Relaxed structures from a DFT study of S substituting for Si at the coincidence interface of C54 TiSi2(001) with Si-terminated 3C-SiC(111)

They can include metastable forms and reference structures, such as a clean host or a free molecule. Learned potentials proposed many of the starting structures, and made any amorphous part.

A periodic cell (C28SSi69Ti21), relaxed in r2SCAN with the first 23 atoms held:
119
Lattice="7.1153 4.1324 0 -7.1577 4.1324 0 -0.29 -1.2874 25.1803" pbc="T T T"
Si -1.06 2.913 21.237
Si 0.956 5.28 21.221
Si -0.024 -0.039 21.256
Si 2.013 2.316 21.264
Si -4.133 3.515 21.3
Si 4.022 4.667 21.301
Si -2.12 5.855 21.264
C 3.356 1.147 21.791
C 0.277 1.771 21.862
C -2.76 2.281 21.937
C -5.852 2.922 21.937
C 5.426 3.492 21.93
C 2.333 4.121 21.936
C -0.731 4.649 21.858
Ti -1.344 1.059 23.666
Si -1.376 4.418 23.725
Si 1.046 -0.406 23.824
Si 0.933 2.021 23.757
Si 5.71 2.688 23.832
Si -3.173 2.805 23.844
Si 2.775 3.618 23.831
Ti 0.907 5.341 23.764
Ti 3.352 1.139 23.972
Ti 0.023 4.467 0.613
Si -2.359 2.98 0.732
Ti -4.642 4.45 0.74
Ti 4.712 4.492 0.726
Si 0.088 1.734 0.772
Si 2.443 5.943 0.755
Si -0.026 7.213 0.788
Si 2.359 3.052 0.881
Si -2.303 5.901 0.889
Si -0.061 3.085 2.848
Ti -0.001 0.337 2.907
Si -2.337 1.716 2.904
Si 2.386 1.704 2.914
Si -4.83 3.085 2.902
Si 4.714 3.114 2.906
Ti -2.401 4.438 2.898
Ti 2.346 4.501 2.905
Si 0.011 5.846 2.856
Si -1.242 0.999 5.005
Ti -3.601 2.398 5.019
Ti 1.143 2.395 5.011
Si -5.958 3.777 5.041
Si -1.193 3.804 5.018
Si 3.54 3.775 5.026
Si -3.646 5.134 5.031
Si 1.098 5.125 5.029
Ti -1.242 6.512 4.999
Si 1.077 0.983 7.146
Ti -1.267 2.395 7.11
Si 1.105 3.78 7.145
Si 5.867 3.783 7.092
Si 3.428 5.135 7.104
Ti 3.468 2.391 7.174
Si -3.652 3.792 7.168
Si -1.344 5.144 7.152
Ti 1.05 6.512 7.188
Si -0.074 1.661 9.241
Si -2.527 2.983 9.205
Ti 4.574 4.405 9.185
Si -0.279 7.327 9.227
Si 2.141 2.999 9.34
Ti -0.124 4.454 9.288
Si 2.275 5.797 9.324
Si -2.484 5.862 9.334
Ti -4.862 4.441 9.374
Si -2.424 1.541 11.316
Si 3.053 2.002 11.348
Si -0.144 3.007 11.439
Ti -2.44 4.292 11.373
Si -4.495 2.817 11.528
Ti 5.425 3.15 11.565
Ti 2.294 4.355 11.628
Si 0.007 5.452 11.585
S 0.616 -0.014 11.714
Si 2.09 2.316 13.669
Si -0.953 2.958 13.737
Si 4.152 4.734 13.65
Si -2.035 5.769 13.712
Si 0.128 -0.029 13.838
Si -4.044 3.491 13.78
Si 0.979 5.321 13.799
C 5.491 3.482 14.246
C 2.41 4.119 14.255
C 0.392 1.746 14.363
C -2.656 2.333 14.371
C -3.742 5.276 14.397
C -5.74 2.914 14.454
C -0.664 4.679 14.462
Si 5.447 3.492 16.208
Si 2.386 4.101 16.206
Si 0.368 1.737 16.259
Si -2.697 2.32 16.255
Si -5.763 2.911 16.308
Si -0.69 4.682 16.303
Si -3.75 5.273 16.267
C -1.341 1.128 16.848
C 3.744 2.925 16.836
C 1.716 0.554 16.9
C -4.399 1.717 16.871
C 0.691 3.507 16.865
C -2.395 4.09 16.892
C -0.362 6.461 16.883
Si -1.368 1.131 18.748
Si 3.724 2.917 18.749
Si 0.661 3.496 18.75
Si 1.701 0.555 18.78
Si -4.415 1.72 18.763
Si -2.417 4.091 18.77
Si -0.387 6.467 18.761
C -0.005 -0.032 19.377
C 2.016 2.341 19.368
C -1.056 2.903 19.352
C -4.11 3.478 19.394
C 4.056 4.673 19.396
C 0.986 5.275 19.362
C -2.073 5.872 19.367

A slab (C28SSi69Ti21, net moment 1 μB), relaxed in r2SCAN with the first 23 atoms held:
119
Lattice="7.1153 4.1324 0 -7.1577 4.1324 0 0 0 36.32" pbc="T T F"
Si 2.013 2.316 14.02
Si -1.06 2.913 13.993
Si 0.956 5.28 13.977
Si -2.12 5.855 14.02
Si -0.066 8.226 14.012
Si -4.133 3.515 14.056
Si 4.022 4.667 14.057
C -3.802 5.279 14.547
C 0.277 1.771 14.618
C -0.731 4.649 14.614
C -2.76 2.281 14.693
C 5.426 3.492 14.686
C 2.333 4.121 14.692
C 1.263 7.054 14.693
Ti -1.344 1.059 16.422
Si 0.933 2.021 16.514
Si -1.376 4.418 16.481
Ti 0.907 5.341 16.52
Si -3.173 2.805 16.6
Si 2.775 3.618 16.587
Si -6.112 3.726 16.58
Si -1.448 6.82 16.588
Ti -3.806 5.271 16.728
Si 2.005 2.319 6.502
Si -1.057 2.916 6.505
Si -4.112 3.499 6.5
Si 4.035 4.677 6.502
Si 0.968 5.273 6.504
Si -2.089 5.854 6.5
Si -0.063 8.227 6.504
C 0.304 1.733 7.103
C -2.753 2.316 7.102
C 5.397 3.494 7.098
C 2.332 4.092 7.1
C -0.728 4.682 7.11
C -3.79 5.272 7.102
C 1.301 7.046 7.101
Si 0.304 1.729 9.001
Si -2.756 2.318 8.999
Si 5.394 3.498 8.995
Si 2.331 4.09 8.998
Si -0.733 4.682 9.003
Si -3.792 5.273 8.999
Si 1.301 7.044 9
C -1.395 1.134 9.616
C 3.695 2.912 9.617
C 0.629 3.503 9.615
C -2.433 4.092 9.619
C -5.487 4.682 9.622
C 2.664 5.857 9.62
C -0.396 6.454 9.614
Si -1.398 1.135 11.507
Si 3.695 2.909 11.511
Si 0.625 3.494 11.501
Si -2.439 4.093 11.512
Si -5.484 4.684 11.516
Si 2.671 5.859 11.512
Si -0.405 6.46 11.501
C 1.986 2.336 12.121
C -1.083 2.905 12.113
C -4.131 3.482 12.143
C 0.964 5.272 12.117
C -2.089 5.87 12.121
C -0.07 8.229 12.126
C 4.029 4.672 12.152
Ti -0.232 3.2 18.556
Si -0.167 0.464 18.715
Si -2.612 1.71 18.679
Ti -4.901 3.176 18.684
Ti 4.452 3.218 18.678
Si 2.183 4.67 18.695
Si -0.289 5.937 18.737
Si 2.098 1.777 18.829
Si -2.563 4.632 18.83
Si -0.263 1.81 20.798
Ti -2.603 3.167 20.844
Si -0.19 4.58 20.809
Ti 2.148 3.229 20.86
Si -4.972 4.564 20.863
Si 4.578 4.582 20.861
Si 2.084 5.945 20.864
Si -2.639 5.967 20.868
Ti -0.246 7.331 20.854
Ti 0.965 1.143 22.968
Si -1.365 2.541 22.959
Si 3.363 2.522 22.989
Si -3.822 3.865 22.986
Si 0.919 3.873 22.991
Si 5.685 3.855 22.967
Ti -1.416 5.248 22.974
Ti 3.332 5.267 22.992
Si 0.983 6.663 22.983
Ti -1.416 1.127 25.058
Si -3.738 2.537 25.135
Si 0.928 2.541 25.123
Si -1.419 3.837 25.145
Si -6.196 3.883 25.101
Si 3.284 3.87 25.111
Ti -3.78 5.258 25.112
Ti 0.941 5.28 25.133
Si -1.387 6.646 25.107
Si -0.308 0.301 27.119
Si 2.127 1.862 27.145
Si -2.561 1.701 27.248
Ti 4.44 3.1 27.232
Ti -4.927 3.258 27.318
Si -2.521 4.583 27.261
Si 2.143 4.643 27.26
Si -0.232 6.069 27.298
Ti -0.211 3.21 27.432
Si 0.809 0.986 29.089
Ti -2.339 3.01 29.325
Ti 2.159 3.213 29.29
Si -3.936 4.973 29.274
Si 4.791 4.518 29.407
Si 2.619 5.761 29.382
Ti -1.617 5.876 29.402
Si 0.647 6.916 29.528
S -0.231 3.876 29.944

A slab (C28SSi69Ti21, net moment 1 μB), relaxed in r2SCAN with the first 23 atoms held:
119
Lattice="7.1153 4.1324 0 -7.1577 4.1324 0 0 0 36.32" pbc="T T F"
Si 2.013 2.316 14.02
Si -1.06 2.913 13.993
Si 0.956 5.28 13.977
Si -2.12 5.855 14.02
Si -0.066 8.226 14.012
Si -4.133 3.515 14.056
Si 4.022 4.667 14.057
C -3.802 5.279 14.547
C 0.277 1.771 14.618
C -0.731 4.649 14.614
C -2.76 2.281 14.693
C 5.426 3.492 14.686
C 2.333 4.121 14.692
C 1.263 7.054 14.693
Ti -1.344 1.059 16.422
Si 0.933 2.021 16.514
Si -1.376 4.418 16.481
Ti 0.907 5.341 16.52
Si -3.173 2.805 16.6
Si 2.775 3.618 16.587
Si -6.112 3.726 16.58
Si -1.448 6.82 16.588
Ti -3.806 5.271 16.728
Si 2.006 2.318 6.502
Si -1.057 2.916 6.505
Si -4.112 3.499 6.5
Si 4.035 4.677 6.502
Si 0.969 5.273 6.504
Si -2.089 5.854 6.5
Si -0.062 8.226 6.503
C 0.304 1.733 7.103
C -2.753 2.316 7.102
C 5.397 3.494 7.098
C 2.332 4.092 7.1
C -0.728 4.682 7.11
C -3.79 5.271 7.102
C 1.302 7.046 7.101
Si 0.304 1.729 9.001
Si -2.756 2.318 8.999
Si 5.394 3.498 8.995
Si 2.331 4.09 8.998
Si -0.733 4.682 9.003
Si -3.792 5.273 8.999
Si 1.302 7.044 9
C -1.395 1.134 9.616
C 3.695 2.912 9.617
C 0.629 3.502 9.615
C -2.433 4.091 9.619
C -5.487 4.682 9.621
C 2.664 5.857 9.62
C -0.396 6.454 9.615
Si -1.398 1.134 11.507
Si 3.695 2.909 11.511
Si 0.625 3.494 11.501
Si -2.439 4.093 11.512
Si -5.484 4.683 11.516
Si 2.671 5.859 11.512
Si -0.405 6.46 11.501
C 1.986 2.336 12.121
C -1.083 2.905 12.113
C -4.131 3.482 12.143
C 0.964 5.272 12.117
C -2.089 5.869 12.121
C -0.07 8.229 12.126
C 4.029 4.672 12.152
Ti -0.229 3.203 18.562
Si -0.165 0.466 18.716
Si -2.609 1.712 18.679
Ti -4.9 3.178 18.684
Ti 4.454 3.22 18.678
Si 2.185 4.674 18.694
Si -0.289 5.941 18.739
Si 2.101 1.776 18.829
Si -2.562 4.632 18.831
Si -0.265 1.813 20.806
Ti -2.596 3.166 20.849
Si -0.192 4.58 20.814
Ti 2.144 3.232 20.855
Si -4.972 4.562 20.864
Si 4.581 4.581 20.864
Si 2.089 5.946 20.86
Si -2.636 5.974 20.865
Ti -0.246 7.334 20.861
Ti 0.973 1.142 22.968
Si -1.359 2.541 22.989
Si 3.365 2.534 22.972
Si -3.817 3.863 22.979
Si 0.91 3.862 22.99
Si 5.689 3.873 22.98
Ti -1.423 5.253 22.972
Ti 3.334 5.27 22.988
Si 0.981 6.654 22.981
Ti -1.406 1.13 25.109
Si -3.767 2.527 25.136
Si 1.019 2.523 25.138
Si -6.193 3.858 25.089
Si -1.485 3.881 25.15
Si 3.317 3.871 25.1
Ti -3.789 5.272 25.085
Ti 0.95 5.264 25.123
Si -1.383 6.65 25.104
Si -0.046 0.633 27.186
Ti 4.527 3.172 27.191
Si -2.58 1.784 27.279
Si 2.171 1.772 27.256
Ti -4.995 3.169 27.281
Ti -0.249 3.208 27.274
Si 2.119 4.512 27.255
Si -2.665 4.607 27.31
Si -0.31 5.874 27.25
Si 0.17 7.483 29.11
Si 2.39 5.703 29.304
Ti 2.353 3.013 29.419
Ti -2.593 3.164 29.434
Si 4.634 4.581 29.354
Ti -1.791 5.863 29.395
Si -0.227 1.743 29.467
Si 0.033 4.106 29.752
S -3.682 5.159 30.541

A slab (C28SSi69Ti21, net moment 1 μB), relaxed in r2SCAN with the first 23 atoms held:
119
Lattice="7.1153 4.1324 0 -7.1577 4.1324 0 0 0 36.32" pbc="T T F"
Si 2.013 2.316 14.02
Si -1.06 2.913 13.993
Si 0.956 5.28 13.977
Si -2.12 5.855 14.02
Si -0.066 8.226 14.012
Si -4.133 3.515 14.056
Si 4.022 4.667 14.057
C -3.802 5.279 14.547
C 0.277 1.771 14.618
C -0.731 4.649 14.614
C -2.76 2.281 14.693
C 5.426 3.492 14.686
C 2.333 4.121 14.692
C 1.263 7.054 14.693
Ti -1.344 1.059 16.422
Si 0.933 2.021 16.514
Si -1.376 4.418 16.481
Ti 0.907 5.341 16.52
Si -3.173 2.805 16.6
Si 2.775 3.618 16.587
Si -6.112 3.726 16.58
Si -1.448 6.82 16.588
Ti -3.806 5.271 16.728
Si 2.006 2.318 6.502
Si -1.057 2.916 6.505
Si -4.112 3.499 6.5
Si 4.035 4.677 6.502
Si 0.969 5.273 6.504
Si -2.089 5.854 6.5
Si -0.063 8.226 6.504
C 0.304 1.733 7.104
C -2.753 2.316 7.103
C 5.397 3.494 7.098
C 2.332 4.092 7.1
C -0.728 4.682 7.111
C -3.79 5.271 7.102
C 1.302 7.046 7.101
Si 0.304 1.729 9.001
Si -2.756 2.318 8.999
Si 5.394 3.498 8.995
Si 2.331 4.09 8.998
Si -0.733 4.682 9.003
Si -3.791 5.273 8.999
Si 1.302 7.044 9
C -1.395 1.134 9.617
C 3.695 2.912 9.617
C 0.629 3.503 9.615
C -2.433 4.092 9.619
C -5.487 4.682 9.622
C 2.664 5.857 9.62
C -0.396 6.454 9.615
Si -1.398 1.135 11.507
Si 3.695 2.909 11.511
Si 0.625 3.494 11.501
Si -2.439 4.093 11.512
Si -5.484 4.684 11.516
Si 2.671 5.859 11.512
Si -0.405 6.46 11.501
C 1.986 2.336 12.121
C -1.083 2.905 12.113
C -4.131 3.482 12.143
C 0.964 5.272 12.117
C -2.089 5.87 12.121
C -0.07 8.229 12.126
C 4.029 4.672 12.152
Ti -0.229 3.204 18.557
Si -0.166 0.468 18.716
Si -2.611 1.714 18.68
Ti -4.899 3.179 18.683
Ti 4.455 3.22 18.68
Si 2.185 4.675 18.692
Si -0.289 5.94 18.738
Si 2.101 1.778 18.828
Si -2.561 4.632 18.831
Si -0.264 1.815 20.801
Ti -2.601 3.168 20.85
Si -0.191 4.583 20.809
Ti 2.148 3.232 20.854
Si -4.971 4.567 20.864
Si 4.58 4.584 20.861
Si 2.091 5.944 20.858
Si -2.634 5.97 20.868
Ti -0.245 7.334 20.856
Ti 0.967 1.137 22.97
Si -1.362 2.547 22.969
Si 3.357 2.516 22.975
Si -3.824 3.867 22.989
Si 0.923 3.869 22.983
Si 5.694 3.865 22.968
Ti -1.416 5.253 22.981
Ti 3.337 5.274 22.992
Si 0.988 6.658 22.971
Ti -1.415 1.132 25.07
Si -3.746 2.545 25.148
Si 0.969 2.547 25.109
Si -1.466 3.837 25.149
Si -6.197 3.855 25.102
Si 3.317 3.861 25.08
Ti -3.783 5.267 25.112
Ti 0.944 5.273 25.113
Si -1.384 6.656 25.104
Si -0.096 0.585 27.104
Si 2.116 1.79 27.213
Ti 4.494 3.148 27.199
Si 2.155 4.566 27.193
Si -2.573 1.712 27.294
Ti -4.973 3.185 27.349
Si -2.582 4.598 27.316
Si -0.344 5.859 27.257
Ti -0.223 3.189 27.381
Si 0.093 7.459 28.972
Ti 2.22 3.185 29.292
Si -4.142 4.89 29.286
Si 2.427 5.715 29.307
Ti -2.383 3.029 29.392
Si 4.503 4.497 29.532
Ti -1.942 6.123 29.507
Si 0.066 4.711 29.769
S -0.048 2.488 29.859

A slab (C28SSi69Ti21, net moment 7 μB), relaxed in r2SCAN with the first 23 atoms held:
119
Lattice="7.1153 4.1324 0 -7.1577 4.1324 0 0 0 36.32" pbc="T T F"
Si 2.013 2.316 14.02
Si -1.06 2.913 13.993
Si 0.956 5.28 13.977
Si -2.12 5.855 14.02
Si -0.066 8.226 14.012
Si -4.133 3.515 14.056
Si 4.022 4.667 14.057
C -3.802 5.279 14.547
C 0.277 1.771 14.618
C -0.731 4.649 14.614
C -2.76 2.281 14.693
C 5.426 3.492 14.686
C 2.333 4.121 14.692
C 1.263 7.054 14.693
Ti -1.344 1.059 16.422
Si 0.933 2.021 16.514
Si -1.376 4.418 16.481
Ti 0.907 5.341 16.52
Si -3.173 2.805 16.6
Si 2.775 3.618 16.587
Si -6.112 3.726 16.58
Si -1.448 6.82 16.588
Ti -3.806 5.271 16.728
Si 2.005 2.319 6.498
Si -1.055 2.909 6.499
Si -4.116 3.5 6.498
Si 4.033 4.681 6.498
Si 0.972 5.271 6.499
Si -2.091 5.861 6.495
Si -0.061 8.222 6.5
C 0.308 1.728 7.106
C -2.754 2.319 7.104
C 5.396 3.499 7.101
C 2.334 4.09 7.103
C -0.729 4.681 7.102
C -3.789 5.272 7.103
C 1.302 7.042 7.105
Si 0.305 1.727 9.002
Si -2.756 2.319 9
Si 5.393 3.499 8.996
Si 2.332 4.089 8.999
Si -0.733 4.682 8.997
Si -3.791 5.272 8.999
Si 1.302 7.042 9.002
C -1.395 1.135 9.617
C 3.696 2.911 9.618
C 0.629 3.503 9.613
C -2.432 4.092 9.618
C -5.486 4.681 9.623
C 2.664 5.856 9.621
C -0.397 6.454 9.614
Si -1.398 1.135 11.507
Si 3.695 2.909 11.511
Si 0.625 3.494 11.499
Si -2.438 4.093 11.511
Si -5.484 4.683 11.517
Si 2.671 5.859 11.512
Si -0.405 6.46 11.5
C 1.986 2.336 12.121
C -1.083 2.905 12.113
C -4.13 3.482 12.143
C 0.964 5.272 12.117
C -2.089 5.869 12.121
C -0.07 8.229 12.125
C 4.029 4.672 12.152
Ti -0.23 3.202 18.562
Si -0.166 0.466 18.717
Si -2.61 1.712 18.679
Ti -4.901 3.177 18.684
Ti 4.454 3.22 18.677
Si 2.184 4.674 18.694
Si -0.29 5.94 18.739
Si 2.1 1.775 18.829
Si -2.563 4.631 18.832
Si -0.266 1.813 20.806
Ti -2.598 3.165 20.849
Si -0.194 4.58 20.814
Ti 2.143 3.231 20.855
Si -4.974 4.562 20.864
Si 4.58 4.581 20.864
Si 2.087 5.945 20.86
Si -2.638 5.973 20.865
Ti -0.247 7.334 20.861
Ti 0.971 1.141 22.968
Si -1.361 2.54 22.989
Si 3.363 2.533 22.972
Si -3.819 3.862 22.979
Si 0.908 3.861 22.99
Si 5.687 3.872 22.981
Ti -1.425 5.252 22.972
Ti 3.332 5.269 22.988
Si 0.979 6.654 22.981
Ti -1.408 1.129 25.109
Si -3.768 2.526 25.136
Si 1.017 2.522 25.138
Si -6.195 3.857 25.089
Si -1.487 3.88 25.15
Si 3.315 3.87 25.1
Ti -3.791 5.27 25.086
Ti 0.948 5.263 25.123
Si -1.385 6.649 25.104
Si -0.048 0.632 27.186
Ti 4.524 3.171 27.192
Si -2.582 1.783 27.279
Si 2.169 1.77 27.256
Ti -4.998 3.167 27.281
Ti -0.251 3.206 27.275
Si 2.117 4.511 27.255
Si -2.668 4.606 27.31
Si -0.313 5.873 27.25
Si 0.168 7.482 29.11
Si 2.39 5.702 29.303
Ti 2.351 3.012 29.419
Ti -2.594 3.163 29.435
Si 4.632 4.58 29.354
Ti -1.793 5.861 29.395
Si -0.229 1.742 29.468
Si 0.031 4.105 29.753
S -3.684 5.159 30.543

A slab (C28SSi69Ti21, net moment 7 μB), relaxed in r2SCAN with the first 23 atoms held:
119
Lattice="7.1153 4.1324 0 -7.1577 4.1324 0 0 0 36.32" pbc="T T F"
Si 2.013 2.316 14.02
Si -1.06 2.913 13.993
Si 0.956 5.28 13.977
Si -2.12 5.855 14.02
Si -0.066 8.226 14.012
Si -4.133 3.515 14.056
Si 4.022 4.667 14.057
C -3.802 5.279 14.547
C 0.277 1.771 14.618
C -0.731 4.649 14.614
C -2.76 2.281 14.693
C 5.426 3.492 14.686
C 2.333 4.121 14.692
C 1.263 7.054 14.693
Ti -1.344 1.059 16.422
Si 0.933 2.021 16.514
Si -1.376 4.418 16.481
Ti 0.907 5.341 16.52
Si -3.173 2.805 16.6
Si 2.775 3.618 16.587
Si -6.112 3.726 16.58
Si -1.448 6.82 16.588
Ti -3.806 5.271 16.728
Si 2.005 2.319 6.498
Si -1.055 2.909 6.5
Si -4.116 3.5 6.498
Si 4.033 4.681 6.498
Si 0.972 5.271 6.499
Si -2.091 5.861 6.495
Si -0.061 8.222 6.5
C 0.308 1.728 7.106
C -2.754 2.319 7.104
C 5.396 3.499 7.101
C 2.334 4.09 7.103
C -0.728 4.681 7.102
C -3.789 5.272 7.103
C 1.302 7.042 7.105
Si 0.305 1.727 9.002
Si -2.756 2.319 9
Si 5.394 3.499 8.997
Si 2.332 4.089 8.999
Si -0.733 4.682 8.998
Si -3.791 5.273 9
Si 1.302 7.042 9.002
C -1.395 1.135 9.617
C 3.696 2.912 9.618
C 0.629 3.503 9.614
C -2.432 4.092 9.618
C -5.486 4.681 9.623
C 2.664 5.856 9.621
C -0.397 6.454 9.614
Si -1.398 1.135 11.507
Si 3.695 2.909 11.511
Si 0.625 3.495 11.5
Si -2.438 4.093 11.511
Si -5.484 4.683 11.517
Si 2.671 5.859 11.512
Si -0.405 6.46 11.5
C 1.986 2.336 12.121
C -1.083 2.905 12.113
C -4.13 3.482 12.143
C 0.964 5.272 12.117
C -2.089 5.87 12.121
C -0.07 8.229 12.125
C 4.029 4.672 12.152
Ti -0.23 3.203 18.557
Si -0.167 0.467 18.716
Si -2.612 1.713 18.679
Ti -4.899 3.178 18.683
Ti 4.455 3.22 18.68
Si 2.184 4.674 18.693
Si -0.289 5.939 18.738
Si 2.1 1.777 18.828
Si -2.561 4.631 18.831
Si -0.265 1.814 20.801
Ti -2.602 3.167 20.85
Si -0.192 4.582 20.81
Ti 2.148 3.231 20.854
Si -4.972 4.566 20.864
Si 4.579 4.583 20.862
Si 2.09 5.943 20.858
Si -2.635 5.969 20.868
Ti -0.245 7.333 20.856
Ti 0.965 1.136 22.971
Si -1.363 2.545 22.97
Si 3.355 2.514 22.976
Si -3.825 3.866 22.989
Si 0.922 3.867 22.983
Si 5.693 3.863 22.968
Ti -1.418 5.251 22.982
Ti 3.335 5.272 22.992
Si 0.986 6.656 22.971
Ti -1.416 1.131 25.07
Si -3.748 2.543 25.148
Si 0.967 2.546 25.109
Si -1.467 3.835 25.15
Si -6.198 3.853 25.103
Si 3.316 3.859 25.081
Ti -3.784 5.265 25.112
Ti 0.942 5.271 25.113
Si -1.385 6.654 25.104
Si -0.098 0.583 27.105
Si 2.115 1.788 27.213
Ti 4.492 3.146 27.2
Si 2.154 4.563 27.194
Si -2.575 1.71 27.294
Ti -4.974 3.183 27.35
Si -2.584 4.596 27.317
Si -0.346 5.856 27.257
Ti -0.225 3.187 27.382
Si 0.092 7.456 28.972
Ti 2.218 3.183 29.293
Si -4.144 4.887 29.286
Si 2.424 5.713 29.308
Ti -2.385 3.027 29.393
Si 4.502 4.495 29.533
Ti -1.943 6.121 29.506
Si 0.064 4.708 29.77
S -0.05 2.486 29.86
